Relaxed structures: amorphous As19S44Se37

A learned potential made each cell by melting and quenching, and DFT then relaxed it at 0 K.

A cell of the glass, with its volume free (As18S43Se36), relaxed in r2SCAN+rVV10:
97
Lattice="14.0149 0 0 0 14.0149 0 0 0 14.0149" pbc="T T T"
As 5.307 3.35 0.041
As 13.68 6.333 0.339
As 9.816 8.708 0.259
S 3.806 1.612 0.429
Se 12.686 11.157 0.82
S 12.263 13.332 0.767
As 9.58 2.263 0.891
S 0.069 8.439 0.996
S 4.423 7.238 1.415
As 2.581 13.084 1.418
S 9.056 10.296 1.645
Se 11.83 2.606 1.688
Se 6.923 9.683 1.655
Se 10.965 7.127 1.832
As 2.566 6.229 2.24
Se 1.368 11.294 2.581
S 4.388 13.278 2.763
Se 8.19 4.215 2.909
Se 4.157 4.547 3.024
S 6.595 2.711 3.389
Se 8.195 13.692 3.442
Se 7.429 6.335 3.5
S 11.403 1.492 3.565
S 3.045 2.813 3.82
S 10.885 7.961 3.847
Se 4.438 11.318 3.783
As 13.467 0.641 3.862
Se 2.41 7.791 4.049
Se 11.367 11.551 4.144
As 12.924 8.94 4.213
S 2.389 11.452 4.542
S 7.848 11.891 4.559
Se 0.184 3.831 4.672
Se 0.303 6.902 4.652
Se 7.375 1.397 4.934
S 12.152 4.835 5.125
Se 12.98 12.746 5.329
S 0.03 1.893 5.671
S 7.82 6.576 5.678
Se 9.65 11.438 5.784
Se 3.836 2.763 5.945
Se 5.402 8.945 5.917
Se 4.372 0.538 6.33
As 9.861 3.083 6.318
S 12.355 9.352 6.369
S 5.96 6.879 6.469
S 10.489 1.024 7.025
S 11.621 4.393 7.025
S 2.601 13.617 7.31
As 13.275 7.651 7.568
Se 6.111 10.508 7.56
S 2.559 7.053 7.737
S 1.308 8.659 7.853
Se 8.186 3.538 7.983
As 1.612 3.656 8.239
Se 7.729 13.618 8.391
Se 8.728 7.756 8.534
S 4.298 10.754 8.743
As 9.812 0.654 9.144
Se 3.781 4.266 9.141
S 2.677 0.292 9.237
S 12.21 8.519 9.43
Se 1.01 1.695 9.537
S 13.766 11.865 9.517
Se 10.674 6.981 9.631
S 9.202 2.711 9.748
Se 0.411 5.11 9.819
As 2.57 6.224 9.874
S 5.387 7.885 9.985
S 6.658 13.579 10.274
S 4.624 9.672 10.522
As 7.589 8.069 10.638
Se 1.494 11.315 10.748
S 12.239 12.391 10.779
Se 7.521 5.736 11.237
S 7.491 11.908 11.262
S 0.883 9.258 11.385
S 12.591 0.279 11.456
S 6.293 2.458 12.169
Se 11.537 4.321 12.359
S 4.294 12.444 12.485
Se 11.975 6.589 12.619
S 2.507 1.536 12.834
S 1.364 6.596 12.807
Se 9.275 0.635 13.101
S 3.695 4.564 13.095
Se 11.408 10.082 13.129
As 4.495 6.667 13.189
S 7.095 0.939 13.327
As 6.438 12.044 13.286
As 13.932 13.779 13.259
As 1.756 8.741 13.417
Se 6.87 6.16 13.461
S 6.4 9.767 13.523
S 0.618 1.929 13.574
Se 9.501 4.248 13.601
S 3.293 11.474 13.975

A cell of the glass, with its volume free (As20S45Se38), relaxed in r2SCAN+rVV10:
103
Lattice="14.3242 0 0 0 14.3242 0 0 0 14.3242" pbc="T T T"
Se 0.981 7.224 0.402
As 2.259 0.187 0.55
Se 11.89 6.33 0.633
As 12.474 9.404 0.608
S 2.298 12.233 0.84
S 8.354 4.741 0.912
S 9.18 13.041 0.876
Se 7.014 13.36 0.951
As 8.485 6.957 1.329
S 12.893 11.583 1.262
S 0.331 0.666 1.645
S 10.299 1.916 1.717
Se 3.845 2.959 1.709
S 2.312 7.916 2.148
Se 3.891 0.67 2.231
S 6.443 11.558 2.272
S 3.068 6.121 2.645
Se 10.021 14.098 2.579
S 7.696 3.839 2.653
S 10.875 3.007 3.235
Se 13.881 5.143 3.221
Se 13.919 9.159 3.54
Se 5.856 8.32 3.633
S 0.698 10.99 3.622
S 7.701 11.537 3.819
S 9.119 4.125 4.024
S 11.173 7.474 4.144
S 2.447 3.233 4.231
As 1.706 5.251 4.385
As 5.453 6.12 4.592
S 3.244 12.356 4.65
Se 11.813 9.456 4.815
S 2.369 10.56 4.863
Se 13.746 1.375 5.066
As 12.893 6.294 5.102
S 6.815 12.828 5.29
As 7.468 8.622 5.393
S 11.145 13.05 5.583
Se 5.982 3.28 5.802
S 8.909 1.266 5.934
S 11.635 4.574 5.87
S 7.31 6.388 5.949
S 4.331 0.573 6.079
Se 3.782 6.662 6.324
Se 13.078 13.846 6.307
As 13.527 3.445 6.431
As 2.572 13.559 6.524
As 3.805 2.71 6.698
S 6.121 9.359 7.103
Se 7.942 12.3 7.051
As 9.812 13.94 7.191
Se 0.416 10.526 7.257
As 7.376 2.044 7.436
S 8.837 3.716 7.936
As 5.532 7.32 7.855
Se 10.68 9.784 7.92
Se 3.778 12.181 8.096
S 9.716 7.821 8.21
S 12.451 2.816 8.286
S 0.335 6.366 8.514
S 11.032 6.368 8.821
As 13.874 1.209 8.981
S 4.452 2.662 9.03
S 3.624 8.216 9.086
As 1.978 10.999 9.07
Se 13.258 11.182 9.096
Se 7.725 5.063 9.298
Se 2.144 5.816 9.29
As 2.871 1.146 9.444
Se 9.951 11.138 9.836
S 0.539 12.646 9.759
S 8.686 0.467 9.916
S 7.906 10.413 10.103
Se 12.244 0.227 10.483
Se 1.08 2.362 10.528
As 10.439 1.84 10.609
S 4.451 8.536 10.947
S 5.816 13.901 10.938
As 7.004 1.532 10.993
As 10.716 6.431 11.066
Se 8.746 4.888 11.381
Se 7.996 8.636 11.367
Se 12.506 4.882 11.508
Se 3.83 0.28 11.552
Se 2.138 6.089 11.723
S 4.23 5.543 11.884
S 2.911 9.263 12.044
Se 3.239 11.498 11.984
Se 4.23 3.297 12.163
Se 13.001 11.526 12.272
Se 10.251 1.013 12.848
Se 11.435 9.828 12.81
Se 8.025 1.673 13.266
Se 7.183 9.485 13.508
As 11.833 4.169 13.738
S 10.059 7.117 13.989
S 0.281 9.123 14.003
S 3.96 11.877 14.043
S 12.332 12.743 13.996
S 13.945 3.505 14.125
Se 13.592 1.261 14.15
Se 5.367 3.168 14.191
S 6.705 7.515 14.29

A cell of the glass, with its volume free (As18S43Se36), relaxed in r2SCAN+rVV10:
97
Lattice="14.2823 0 0 0 14.2823 0 0 0 14.2823" pbc="T T T"
S 10.063 4.455 0.139
Se 1.017 2.067 0.154
Se 6.869 9.921 0.297
Se 9.336 6.476 0.608
As 0.553 11.365 0.898
S 2.77 11.745 1.302
Se 5.827 13.968 1.342
S 0.413 8.098 1.578
S 12.292 2.309 1.663
S 2.093 6.846 1.697
S 9.214 12.879 1.707
S 1.33 4.994 1.823
Se 12.447 0.235 2.242
Se 7.234 4.488 2.267
Se 6.8 10.419 2.588
S 11.925 11.074 2.575
As 7.262 12.803 2.899
Se 9.017 1.614 2.984
S 11.344 5.079 2.983
S 5.562 7.305 3.138
Se 5.266 3.499 3.179
As 10.515 9.457 3.327
As 10.322 13.944 3.395
As 12.919 3.553 3.548
As 7.435 6.242 3.886
S 3.361 9.544 4.041
Se 13.613 10.955 4.055
Se 4.463 14.207 4.272
S 12.142 8.219 4.358
As 2.745 12.762 4.484
Se 0.834 0.018 4.653
Se 11.077 6.328 4.77
Se 9.502 2.823 4.971
S 6.187 3.225 5.124
As 4.705 8.048 5.068
Se 1.58 9.094 5.234
Se 9.776 10.81 5.223
Se 11.752 2.327 5.29
Se 13.591 12.769 5.555
S 6.553 5.17 5.738
Se 6.235 9.84 5.797
Se 9.703 9.079 6.768
S 2.982 12.196 6.807
S 9.335 13.956 6.846
As 1.586 10.575 7.224
As 7.395 8.37 7.255
S 13.635 7.989 7.449
S 1.803 1.59 7.68
S 8.053 0.891 7.857
Se 10.28 6.195 8.232
S 10.453 12.894 8.209
Se 3.274 8.931 8.258
As 9.384 2.66 8.414
S 0.863 3.115 8.64
S 3.515 1.211 8.732
S 12.037 4.769 8.688
Se 0.625 6.811 8.726
As 5.149 10.722 8.67
Se 12.488 9.411 8.806
S 7.665 3.971 9.026
S 9.201 11.449 9.012
S 6.849 9.367 9.251
S 12.082 1.157 9.44
S 13.272 5.657 9.943
Se 5.63 6.554 10.113
Se 10.013 7.474 10.15
S 0.539 0.032 10.156
Se 6.668 13.317 10.257
S 10.395 1.899 10.366
As 13.975 2.104 10.395
As 6.318 2.779 10.414
As 2.753 0.072 10.602
Se 4.638 4.534 10.738
As 2.818 9.185 10.706
S 1.012 10.563 10.747
S 4.309 10.875 10.791
S 8.522 12.14 10.777
As 13.625 9.006 10.884
Se 12.133 12.472 11.267
S 8.735 6.287 11.563
S 3.056 2.018 11.763
S 6.937 7.163 11.815
Se 11.817 10.242 11.927
S 7.735 3.189 12.141
Se 5.765 13.221 12.428
Se 11.388 4.735 12.684
S 12.692 13.382 13.179
Se 0.578 13.096 13.5
S 3.091 1.568 13.743
As 7.366 0.13 13.809
Se 6.587 2.413 13.843
S 3.644 11.232 13.818
S 12.598 6.163 13.97
Se 0.68 9.239 13.978
Se 4.652 9.301 14.149
S 0.909 4.23 14.163
S 11.254 7.615 14.228

A cell of the glass, with its volume free (As20S45Se38), relaxed in r2SCAN+rVV10:
103
Lattice="14.4482 0 0 0 14.4482 0 0 0 14.4482" pbc="T T T"
S 3.778 6.62 0.01
Se 11.016 1.898 0.136
Se 13.05 8.508 0.186
As 7.814 3.004 0.301
S 3.005 3.177 0.26
Se 6.822 5.191 0.464
As 13.279 11.989 0.583
As 14.108 1.904 0.818
S 11.846 6.757 0.816
S 9.921 3.674 0.872
Se 7.716 10.501 0.872
S 9.898 7.272 0.971
Se 8.178 14.271 1.073
Se 4.114 9.944 1.223
S 4.406 2.059 1.288
Se 0.791 10.92 1.458
As 9.36 12.194 1.518
S 0.036 3.695 2.149
As 14.19 8.917 2.3
S 12.6 13.405 2.296
S 4.965 12.634 2.481
As 6.097 10.538 2.674
Se 1.451 0.59 2.924
Se 9.335 7.898 3.032
Se 4.099 5.025 3.07
S 12.378 9.66 3.395
As 4.315 2.668 3.534
S 6.642 2.51 3.552
S 1.083 2.638 3.636
S 10.006 1.893 3.701
Se 14.199 13.542 3.741
S 5.431 8.546 3.784
S 7.912 11.274 4.074
Se 9.801 6.047 4.343
S 4.773 13.517 4.286
Se 12.178 6.252 4.592
Se 9.375 0.029 4.717
As 2.823 12.363 4.809
S 6.726 7.8 5.121
S 1.3 5.659 5.245
Se 3.556 5.768 5.185
S 10.69 2.925 5.321
S 7.109 3.403 5.327
Se 12.546 8.438 5.261
As 12.494 1.562 5.403
S 11.291 14.018 5.764
Se 0.025 10.994 6.013
S 7.565 11.678 6.028
Se 2.885 9.081 6.07
S 3.937 11.018 6.22
S 2.104 14.07 6.281
As 6.816 1.563 6.632
As 6.336 8.827 7.146
S 8.273 10.08 7.07
Se 4.481 2.04 7.301
Se 0.999 2.586 7.299
Se 0.953 4.932 7.283
As 13.917 12.791 7.54
Se 13.186 2.066 7.671
As 1.292 9.837 7.738
S 0.169 7.875 7.882
S 1.65 13.26 8.083
S 7.229 7.136 8.297
S 4.719 3.948 8.371
Se 11.38 10.936 8.353
S 7.887 2.327 8.478
Se 10.873 0.328 8.888
Se 8.569 0.357 9.249
S 13.374 11.37 9.249
Se 12.086 6.73 9.535
Se 4.231 10.542 9.66
Se 4.111 8.212 10.002
Se 9.875 11.616 10.03
As 14.194 7.764 10.106
As 4.977 2.845 10.339
As 9.324 9.264 10.261
As 6.416 7.54 10.404
Se 1.268 5.911 10.53
Se 2.847 0.268 10.816
S 13.557 0.382 10.842
S 11.665 1.069 10.929
S 2.831 2.463 10.971
S 7.204 9.561 11.023
S 2.694 11.344 11
S 6.005 13.773 11.182
As 7.419 4.748 11.501
Se 11.022 6.691 11.616
S 5.15 4.659 11.69
Se 13.828 12.849 11.828
S 10.613 8.828 12.074
S 7.29 12.598 12.253
S 7.999 2.784 12.493
As 4.29 14.162 12.664
Se 0.737 5.482 12.773
Se 3.553 11.881 12.965
As 8.805 14.054 13.147
S 7.872 6.113 13.224
S 12.8 2.858 13.676
Se 10.251 12.189 13.682
S 0.068 13.472 13.867
S 1.615 1.919 13.969
Se 4.791 8.492 13.967
Se 1.611 7.135 14.163

A cell of the glass, with its volume free (As18S43Se36), relaxed in r2SCAN+rVV10:
97
Lattice="14.022 0 0 0 14.022 0 0 0 14.022" pbc="T T T"
S 9.748 11.754 0.061
As 9.927 6.422 0.18
S 12.29 2.34 0.293
S 9.055 4.325 0.339
Se 6.415 10.343 0.32
S 6.172 5.686 0.561
Se 1.905 9.714 0.937
Se 2.004 2.806 1.119
S 12.846 11.785 1.501
As 1.156 11.862 1.678
As 3.321 4.733 1.897
S 1.435 6.002 1.975
S 5.589 1.321 2.278
Se 8.962 7.176 2.286
S 10.174 8.997 2.494
S 7.487 12.531 2.463
S 12.659 13.5 2.497
Se 8.981 2.024 2.776
S 6.875 2.68 3.068
Se 5.044 8.514 3.05
Se 3.926 12.436 3.062
Se 1.077 2.652 3.202
Se 0.478 5.04 3.678
Se 11.967 8.568 3.723
S 9.121 12.573 3.714
As 5.913 13.587 3.767
S 0.766 11.27 3.879
As 5.731 6.443 4.132
As 6.916 9.588 4.224
Se 13.983 13.186 4.46
Se 12.145 1.928 4.576
As 8.708 0.583 4.701
As 3.717 10.973 4.986
Se 3.577 6.559 5.132
S 11.781 10.28 5.166
Se 7.312 7.621 5.601
S 5.83 10.973 5.723
Se 10.77 0.609 6.016
Se 13.416 3.13 6.092
S 5.348 3.757 6.068
S 4.052 0.17 6.329
Se 8.647 3.588 6.31
S 3.537 4.611 6.334
S 1.185 1.841 6.568
S 8.788 10.968 6.599
S 3.036 12.484 6.64
S 0.408 7.92 6.687
S 11.717 6.103 7.027
S 11.795 9.652 7.043
As 6.886 4.716 7.552
S 8.822 12.726 7.628
As 2.022 9.136 7.691
Se 9.651 9.386 7.817
S 4.829 7.737 7.896
Se 5.533 0.636 7.985
As 8.985 2.22 8.286
As 13.545 6.616 8.338
S 0.159 12.13 8.28
S 1.094 1.724 8.597
As 10.219 5.545 8.597
Se 6.864 12.899 8.738
S 12.218 12.323 8.809
S 3.056 7.507 8.885
S 7.187 3.309 9.317
Se 10.848 3.33 9.312
S 1.672 3.562 9.289
Se 6.214 8.705 9.386
Se 0.973 10.433 9.517
S 12.448 8.137 9.635
Se 3.838 3.567 9.725
Se 4.939 10.561 9.986
Se 12.018 0.069 10.14
S 3.12 13.252 10.379
Se 11.355 6.496 10.564
Se 8.207 10.707 11.037
Se 10.547 10.398 11.289
As 4.793 0.333 11.428
Se 7.912 5.738 11.435
S 13.662 3.702 11.664
S 0.883 6.732 11.746
Se 3.874 2.542 11.848
S 3.987 9.738 11.89
As 12.622 13.187 12.329
As 2.134 12.642 12.356
S 1.134 4.878 12.488
Se 0.591 0.424 12.79
S 8.421 7.378 12.781
S 12.076 3.855 12.939
S 5.545 8.938 12.883
S 13.557 7.697 13.061
Se 0.418 9.664 13.077
As 7.726 11.98 13.054
As 7.136 4.207 13.188
S 10.462 9.951 13.427
Se 11.112 0.635 13.602
Se 3.958 13.636 13.596
Se 4.072 5.806 13.908

A cell of the glass, with its volume free (As20S45Se38), relaxed in r2SCAN+rVV10:
103
Lattice="14.3156 0 0 0 14.3156 0 0 0 14.3156" pbc="T T T"
S 0.09 3.43 0.095
Se 1.508 8.289 0.24
S 9.309 1.545 0.365
As 8.423 8.538 0.385
S 6.268 13.894 0.363
Se 1.832 0.775 0.563
S 0.396 6.384 0.585
S 14.067 11.739 0.75
Se 6.243 5.988 1.003
Se 13.063 9.804 1.016
Se 3.55 7.909 1.309
As 8.331 14.002 1.333
S 10.987 10.599 1.381
S 3.322 1.695 1.992
Se 3.779 12.239 1.969
S 8.877 4.562 2.325
As 11.126 4.997 2.41
Se 10.993 7.408 2.399
As 9.489 2.362 2.463
Se 0.321 5.919 2.741
As 13.312 14.214 2.748
S 2.275 10.768 2.889
Se 7.599 10.556 2.988
Se 7.523 1.13 3.119
Se 11.021 13.551 3.192
Se 2.345 4.815 3.293
S 2.179 2.56 3.409
Se 12.999 1.918 4.023
Se 5.527 3.892 4.335
Se 6.578 12.271 4.257
S 4.867 8.963 4.542
S 14.191 9.286 4.492
As 9.414 9.92 4.575
Se 3.375 10.69 4.748
Se 12.901 11.079 4.717
Se 14.244 13.012 4.732
Se 11.445 4.994 4.81
As 11.208 7.387 4.826
As 10.912 0.984 4.882
S 8.439 12.927 5.259
S 9.008 7.87 5.442
S 4.296 7.611 5.904
As 4.059 2.879 6.02
S 5.366 1.004 6.22
S 8.23 3.502 6.174
As 6.574 5.048 6.191
S 8.747 11.215 6.316
Se 0.663 6.465 6.475
As 13.998 8.689 6.677
Se 11.535 13.928 6.796
Se 0.588 1.939 7.012
S 4.89 4.303 7.597
Se 5.182 8.848 7.624
Se 1.442 10.058 7.632
S 11.189 2.784 7.696
Se 9.67 4.319 7.752
As 0.224 13.998 7.997
S 3.655 12.786 8.072
S 6.936 13.426 8.203
Se 10.158 0.834 8.267
As 4.981 0.311 8.35
S 0.478 6.177 8.688
Se 9.992 9.416 8.861
As 0.015 2.654 9.24
Se 6.92 3.102 9.332
S 4.963 7.64 9.426
S 13.254 11.32 9.419
Se 2.083 13.501 9.447
S 2.25 5.955 9.632
S 11.465 6.244 9.731
S 0.598 10.07 9.653
S 2.229 2.637 9.784
S 13.632 0.566 9.875
Se 9.546 7.342 9.863
S 6.14 10.751 10.036
S 7.113 12.539 10.022
S 3.084 7.762 10.249
S 10.05 10.927 10.456
S 8.641 2.553 10.665
Se 4.142 11.292 10.935
As 5.437 3.839 11.105
As 12.142 10.59 11.266
Se 6.756 5.814 11.672
Se 12.463 6.127 11.696
Se 7.546 1.074 11.826
Se 2.197 1.929 11.88
S 12.199 2.558 12.092
S 12.162 12.545 12.468
As 1.641 4.096 12.742
S 6.083 2.464 12.8
Se 11.242 4.417 12.766
S 3.985 10.103 12.784
S 7.068 9.083 12.982
S 14.1 12.31 13.076
S 6.629 12.409 13.308
S 9.399 6.812 13.616
S 13.3 1.887 13.727
As 7.862 5.099 13.692
As 4.504 6.601 13.775
S 9.885 10.208 14.044
Se 3.602 4.352 14.122
As 5.763 10.496 14.205
Se 2.985 13.085 14.302
